Relaxed structures: I4/mcm Pt3Ge(101) on P-3m1 MgO2H2(0001)

1 cell of Pt3Ge(101) on 3 of MgO2H2(0001), with [11-1] along [1-100]; the film is strained by −2.1% and −3.5% in the plane and +4.3% along its normal. The learned potential PET-MAD placed the film on the substrate, for up to three pairs of terminations. DFT then relaxed up to 6 Å on each side of the interface, with the rest of the substrate held and the rest of the film rigid, and the same atoms of each slab alone.

The interface (6 Ge, 24 H, 12 Mg, 24 O and 18 Pt atoms), relaxed in r2SCAN+rVV10:
84
Lattice="0 5.4035 0 -4.6796 -2.7018 0 0 0 46.08" pbc="T T F"
H -4.668 0.891 6.958
H -1.549 0.891 6.958
H -3.109 3.593 6.958
O -4.675 0.896 7.912
O -1.555 0.896 7.912
O -3.115 3.598 7.912
Mg -3.115 -0.004 8.936
Mg -4.675 2.698 8.936
Mg -1.555 2.698 8.936
O -4.673 -0.906 9.982
O -3.113 1.796 9.982
O -1.553 4.498 9.982
H -4.678 -0.904 10.941
H -3.118 1.798 10.941
H -1.558 4.5 10.941
H -3.12 -1.801 11.562
H -1.56 0.901 11.562
H 0 3.602 11.562
O -3.12 -1.801 12.527
O -1.56 0.901 12.527
O 0 3.602 12.527
Mg -3.12 0 13.565
Mg 0 0 13.565
Mg -1.56 2.702 13.565
O -1.56 -0.901 14.603
O -3.12 1.801 14.603
O 0 1.801 14.603
H -1.56 -0.901 15.568
H -3.12 1.801 15.568
H 0 1.801 15.568
H -3.12 -1.801 16.136
H -1.56 0.901 16.136
H 0 3.602 16.136
O -3.12 -1.801 17.101
O -1.56 0.901 17.101
O 0 3.602 17.101
Mg -3.12 0 18.139
Mg 0 0 18.139
Mg -1.56 2.702 18.139
O -1.56 -0.901 19.177
O -3.12 1.801 19.177
O 0 1.801 19.177
H -3.021 1.759 20.132
H -0.011 1.912 20.132
H -1.648 4.437 20.132
H -3.255 -1.853 20.769
H -1.439 0.809 20.776
H -4.66 1.043 20.768
O -3.136 -1.808 21.722
O -4.674 0.918 21.722
O -1.538 0.885 21.729
Mg -3.115 0 22.746
Mg -1.558 2.699 22.721
Mg -4.675 2.698 22.839
O -4.678 -0.877 23.803
O -3.097 1.792 23.794
O -1.575 4.482 23.802
H -2.959 1.772 24.746
H -0.005 2.05 24.736
H -1.72 4.317 24.737
Ge -0.273 0.181 26.845
Pt -2.876 -1.315 27.139
Pt -0.303 3.188 27.052
Pt -2.365 1.345 27.175
Ge -2.039 2.841 29.168
Pt -4.664 -1.125 29.36
Pt -4.148 1.564 29.473
Pt -2.042 -0.168 29.739
Pt -3.131 3.166 31.541
Ge -3.181 0.184 31.912
Pt -1.02 1.464 31.919
Pt -0.561 4.13 31.977
Pt -3.033 1.676 34.009
Pt -2.585 -1.05 34.101
Ge -0.421 0.22 34.062
Pt -0.469 2.642 34.475
Pt -1.544 0.569 36.224
Pt -4.116 1.542 36.526
Pt -3.592 -1.159 36.705
Ge -1.545 2.964 36.77
Pt -0.851 1.695 38.808
Pt -1.327 4.428 38.785
Pt -3.424 2.586 38.98
Ge -3.43 0.188 39.089

The strained slab of I4/mcm Pt3Ge(101) alone (6 Ge and 18 Pt atoms), relaxed in r2SCAN+rVV10:
24
Lattice="0 5.4035 0 -4.6796 -2.7018 0 0 0 25.6" pbc="T T F"
Ge -0.202 0.204 6.716
Pt -0.233 3.203 6.824
Pt -2.795 -1.284 6.941
Pt -2.303 1.38 6.976
Ge -2.025 2.87 8.98
Pt -4.648 -1.099 9.138
Pt -4.146 1.59 9.248
Pt -2.034 -0.131 9.542
Pt -3.122 3.176 11.323
Ge -3.175 0.193 11.712
Pt -1.01 1.478 11.708
Pt -0.551 4.142 11.766
Pt -3.024 1.688 13.798
Pt -2.575 -1.038 13.89
Ge -0.411 0.232 13.85
Pt -0.46 2.654 14.263
Pt -1.535 0.581 16.012
Pt -4.106 1.554 16.315
Pt -3.582 -1.147 16.494
Ge -1.535 2.976 16.558
Pt -0.841 1.707 18.597
Pt -1.317 4.44 18.573
Pt -3.415 2.598 18.768
Ge -3.42 0.2 18.878
